Relaxed structures: Fm-3m NbC(100) on Fm-3m MgO(100)

8 cells of NbC(100) on 9 of MgO(100), with [010] along [011]; the film is strained by −0.8% and −0.8% in the plane and +0.4% along its normal. The learned potential PET-MAD placed the film on the substrate, for up to three pairs of terminations. DFT then relaxed up to 6 Å on each side of the interface, with the rest of the substrate held and the rest of the film rigid, and the same atoms of each slab alone.

The interface (48 C, 81 Mg, 48 Nb and 81 O atoms), relaxed in r2SCAN+rVV10:
258
Lattice="8.8772 0 0 0 8.8772 0 0 0 44.8" pbc="T T F"
Mg 2.956 0 6.909
Mg 5.915 0 6.909
Mg 8.875 0 6.909
O 1.477 1.479 6.893
O 4.436 1.479 6.893
O 7.396 1.479 6.893
Mg 2.956 2.959 6.909
Mg 5.915 2.959 6.909
Mg 8.875 2.959 6.909
O 1.477 4.438 6.893
O 4.436 4.438 6.893
O 7.396 4.438 6.893
Mg 2.956 5.918 6.909
Mg 5.915 5.918 6.909
Mg 8.875 5.918 6.909
O 1.477 7.397 6.893
O 4.436 7.397 6.893
O 7.396 7.397 6.893
O 2.956 -0.001 9.016
O 5.915 -0.001 9.016
O 8.874 -0.001 9.016
Mg 1.477 1.479 8.997
Mg 4.436 1.479 8.997
Mg 7.395 1.479 8.997
O 2.956 2.958 9.016
O 5.915 2.958 9.016
O 8.874 2.958 9.016
Mg 1.477 4.439 8.997
Mg 4.436 4.439 8.997
Mg 7.395 4.439 8.997
O 2.956 5.918 9.016
O 5.915 5.918 9.016
O 8.874 5.918 9.016
Mg 1.477 7.397 8.997
Mg 4.436 7.397 8.997
Mg 7.395 7.397 8.997
Mg 2.957 0 11.092
Mg 5.916 0 11.092
Mg 8.875 0 11.092
O 1.478 1.479 11.109
O 4.437 1.479 11.109
O 7.396 1.479 11.109
Mg 2.957 2.959 11.092
Mg 5.916 2.959 11.092
Mg 8.875 2.959 11.092
O 1.478 4.438 11.109
O 4.437 4.438 11.109
O 7.396 4.438 11.109
Mg 2.957 5.918 11.092
Mg 5.916 5.918 11.092
Mg 8.875 5.918 11.092
O 1.478 7.397 11.109
O 4.437 7.397 11.109
O 7.396 7.397 11.109
O 0 0 13.192
O 2.959 0 13.192
O 5.918 0 13.192
Mg 1.48 1.48 13.192
Mg 4.439 1.48 13.192
Mg 7.398 1.48 13.192
O 0 2.959 13.192
O 2.959 2.959 13.192
O 5.918 2.959 13.192
Mg 1.48 4.439 13.192
Mg 4.439 4.439 13.192
Mg 7.398 4.439 13.192
O 0 5.918 13.192
O 2.959 5.918 13.192
O 5.918 5.918 13.192
Mg 1.48 7.398 13.192
Mg 4.439 7.398 13.192
Mg 7.398 7.398 13.192
Mg 0 0 15.284
Mg 2.959 0 15.284
Mg 5.918 0 15.284
O 1.48 1.48 15.284
O 4.439 1.48 15.284
O 7.398 1.48 15.284
Mg 0 2.959 15.284
Mg 2.959 2.959 15.284
Mg 5.918 2.959 15.284
O 1.48 4.439 15.284
O 4.439 4.439 15.284
O 7.398 4.439 15.284
Mg 0 5.918 15.284
Mg 2.959 5.918 15.284
Mg 5.918 5.918 15.284
O 1.48 7.398 15.284
O 4.439 7.398 15.284
O 7.398 7.398 15.284
O 0 0 17.377
O 2.959 0 17.377
O 5.918 0 17.377
Mg 1.48 1.48 17.377
Mg 4.439 1.48 17.377
Mg 7.398 1.48 17.377
O 0 2.959 17.377
O 2.959 2.959 17.377
O 5.918 2.959 17.377
Mg 1.48 4.439 17.377
Mg 4.439 4.439 17.377
Mg 7.398 4.439 17.377
O 0 5.918 17.377
O 2.959 5.918 17.377
O 5.918 5.918 17.377
Mg 1.48 7.398 17.377
Mg 4.439 7.398 17.377
Mg 7.398 7.398 17.377
Mg 2.959 0 19.477
Mg 8.876 0 19.478
O 1.48 1.479 19.479
O 4.438 1.478 19.479
O 7.396 1.478 19.479
Mg 0 2.959 19.479
Mg 2.958 2.958 19.478
Mg 5.918 2.958 19.478
O 1.48 4.439 19.477
O 4.438 4.439 19.48
O 7.397 4.439 19.479
Mg 2.959 5.918 19.476
Mg 5.918 5.918 19.478
Mg 8.876 5.917 19.478
O 1.48 7.397 19.48
O 4.437 7.397 19.475
O 7.396 7.397 19.479
Mg 5.917 8.876 19.479
O 8.871 0.009 21.568
Mg 1.481 1.465 21.583
Mg 4.438 1.493 21.585
Mg 7.393 1.477 21.583
O 0.008 2.966 21.585
O 2.941 2.96 21.578
O 5.927 2.954 21.567
Mg 1.487 4.448 21.57
Mg 4.443 4.428 21.587
Mg 7.384 4.44 21.584
O 0 5.902 21.577
O 2.963 5.922 21.582
O 5.909 5.935 21.584
Mg 1.469 7.402 21.588
Mg 4.429 7.39 21.563
Mg 7.411 7.397 21.585
O 2.974 8.87 21.582
O 5.903 8.861 21.589
Mg 0.007 2.965 23.625
O 4.444 4.426 23.642
O 1.467 7.403 23.638
Mg 5.91 8.868 23.649
Mg 8.871 0.005 23.721
O 1.482 1.462 23.706
O 4.438 1.492 23.674
O 7.394 1.478 23.694
Mg 2.949 2.957 23.686
Mg 5.922 2.954 23.725
O 7.381 4.441 23.7
Mg 2.957 5.915 23.682
Mg 5.915 5.925 23.674
Mg 8.875 5.909 23.69
O 7.41 7.396 23.679
Mg 2.964 8.875 23.677
O 1.494 4.455 23.768
O 4.417 7.381 23.852
C 4.137 0.499 26.605
C 8.582 0.485 26.604
C 1.93 2.715 26.613
C 6.35 2.716 26.604
C 4.138 4.931 26.603
C 8.58 4.942 26.612
C 6.364 7.149 26.607
C 1.919 7.151 26.602
Nb 1.905 4.916 26.73
Nb 4.156 7.166 26.662
Nb 1.908 0.509 26.769
Nb 6.374 0.51 26.806
Nb 4.148 2.706 26.799
Nb 8.566 2.703 26.801
Nb 6.373 4.919 26.775
Nb 8.57 7.159 26.795
C 1.922 4.934 28.84
C 4.139 7.152 28.822
Nb 4.136 0.408 28.894
C 1.922 0.493 28.851
C 6.358 0.493 28.863
Nb 8.584 0.568 28.921
Nb 1.848 2.718 28.908
C 4.14 2.714 28.854
Nb 6.433 2.718 28.922
C 8.58 2.715 28.869
C 6.358 4.934 28.854
Nb 8.584 4.861 28.908
Nb 4.134 5.018 28.883
Nb 2.005 7.147 28.881
Nb 6.273 7.148 28.895
C 8.579 7.153 28.853
Nb 1.92 0.495 31.071
C 4.138 0.5 31.13
Nb 6.359 0.495 31.059
C 8.58 0.485 31.136
C 1.929 2.714 31.133
Nb 4.141 2.713 31.071
C 6.35 2.715 31.136
Nb 8.578 2.713 31.064
Nb 1.92 4.933 31.059
C 4.139 4.927 31.127
Nb 6.359 4.932 31.071
C 8.579 4.942 31.133
C 1.915 7.152 31.126
Nb 4.139 7.152 31.062
C 6.365 7.151 31.13
Nb 8.578 7.153 31.07
C 1.92 0.494 33.381
Nb 4.139 0.494 33.381
C 6.359 0.494 33.381
Nb 8.578 0.494 33.381
Nb 1.92 2.713 33.381
C 4.139 2.713 33.381
Nb 6.359 2.713 33.381
C 8.578 2.713 33.381
C 1.92 4.933 33.381
Nb 4.139 4.933 33.381
C 6.359 4.933 33.381
Nb 8.578 4.933 33.381
Nb 1.92 7.152 33.381
C 4.139 7.152 33.381
Nb 6.359 7.152 33.381
C 8.578 7.152 33.381
Nb 1.918 0.495 35.58
C 4.138 0.495 35.633
Nb 6.357 0.495 35.58
C 8.576 0.495 35.633
C 1.919 2.714 35.633
Nb 4.138 2.714 35.58
C 6.357 2.714 35.633
Nb 8.576 2.714 35.58
Nb 1.918 4.933 35.58
C 4.138 4.933 35.633
Nb 6.357 4.933 35.58
C 8.576 4.933 35.633
C 1.919 7.152 35.633
Nb 4.138 7.152 35.58
C 6.357 7.152 35.633
Nb 8.576 7.152 35.58
Nb 4.139 0.497 37.706
Nb 8.577 0.497 37.706
Nb 1.919 2.716 37.706
Nb 6.358 2.716 37.706
Nb 4.139 4.935 37.706
Nb 8.577 4.935 37.706
Nb 1.919 7.155 37.706
Nb 6.358 7.155 37.706
C 1.92 0.495 37.929
C 6.359 0.495 37.929
C 4.14 2.714 37.929
C 8.578 2.714 37.929
C 1.92 4.933 37.929
C 6.359 4.933 37.929
C 4.14 7.153 37.929
C 8.578 7.153 37.929

The strained slab of Fm-3m NbC(100) alone (48 C and 48 Nb atoms), relaxed in r2SCAN+rVV10:
96
Lattice="8.8772 0 0 0 8.8772 0 0 0 25.6" pbc="T T F"
C 4.067 0.475 7.128
C 8.505 0.475 7.129
C 1.847 2.695 7.128
C 6.286 2.695 7.128
C 4.067 4.914 7.128
C 8.505 4.914 7.128
C 1.847 7.133 7.128
C 6.286 7.133 7.128
Nb 1.847 0.476 7.316
Nb 6.286 0.476 7.316
Nb 4.066 2.695 7.316
Nb 8.505 2.696 7.316
Nb 1.848 4.915 7.316
Nb 6.286 4.914 7.316
Nb 4.066 7.134 7.316
Nb 8.505 7.133 7.316
C 1.847 0.475 9.397
C 6.286 0.475 9.397
C 4.067 2.695 9.397
C 8.505 2.695 9.397
C 1.847 4.914 9.397
C 6.286 4.914 9.397
C 4.067 7.133 9.397
C 8.505 7.133 9.397
Nb 4.067 0.475 9.458
Nb 8.505 0.475 9.458
Nb 1.848 2.695 9.458
Nb 6.286 2.694 9.458
Nb 4.066 4.914 9.459
Nb 8.505 4.914 9.458
Nb 1.848 7.133 9.458
Nb 6.286 7.134 9.458
Nb 1.848 0.476 11.632
Nb 6.287 0.476 11.632
Nb 4.066 2.695 11.632
Nb 8.505 2.695 11.632
Nb 1.848 4.914 11.633
Nb 6.287 4.914 11.632
Nb 4.066 7.133 11.633
Nb 8.505 7.133 11.632
C 4.066 0.475 11.692
C 8.505 0.475 11.692
C 1.848 2.694 11.692
C 6.286 2.694 11.692
C 4.067 4.914 11.692
C 8.505 4.914 11.692
C 1.848 7.133 11.692
C 6.286 7.133 11.692
C 1.848 0.475 13.934
Nb 4.067 0.475 13.934
C 6.286 0.475 13.934
Nb 8.506 0.475 13.934
Nb 1.848 2.695 13.934
C 4.067 2.695 13.934
Nb 6.286 2.695 13.934
C 8.506 2.695 13.934
C 1.848 4.914 13.934
Nb 4.067 4.914 13.934
C 6.286 4.914 13.934
Nb 8.506 4.914 13.934
Nb 1.848 7.133 13.934
C 4.067 7.133 13.934
Nb 6.286 7.133 13.934
C 8.506 7.133 13.934
Nb 1.846 0.476 16.134
Nb 6.285 0.476 16.134
Nb 4.065 2.695 16.134
Nb 8.504 2.695 16.134
Nb 1.846 4.914 16.134
Nb 6.285 4.914 16.134
Nb 4.065 7.134 16.134
Nb 8.504 7.134 16.134
C 4.066 0.476 16.187
C 8.504 0.476 16.187
C 1.846 2.695 16.187
C 6.285 2.695 16.187
C 4.066 4.914 16.187
C 8.504 4.914 16.187
C 1.846 7.134 16.187
C 6.285 7.134 16.187
Nb 4.066 0.478 18.259
Nb 8.505 0.478 18.259
Nb 1.847 2.697 18.259
Nb 6.286 2.697 18.259
Nb 4.066 4.916 18.259
Nb 8.505 4.916 18.259
Nb 1.847 7.136 18.259
Nb 6.286 7.136 18.259
C 1.848 0.476 18.483
C 6.287 0.476 18.483
C 4.067 2.695 18.483
C 8.506 2.695 18.483
C 1.848 4.915 18.483
C 6.287 4.915 18.483
C 4.067 7.134 18.483
C 8.506 7.134 18.483
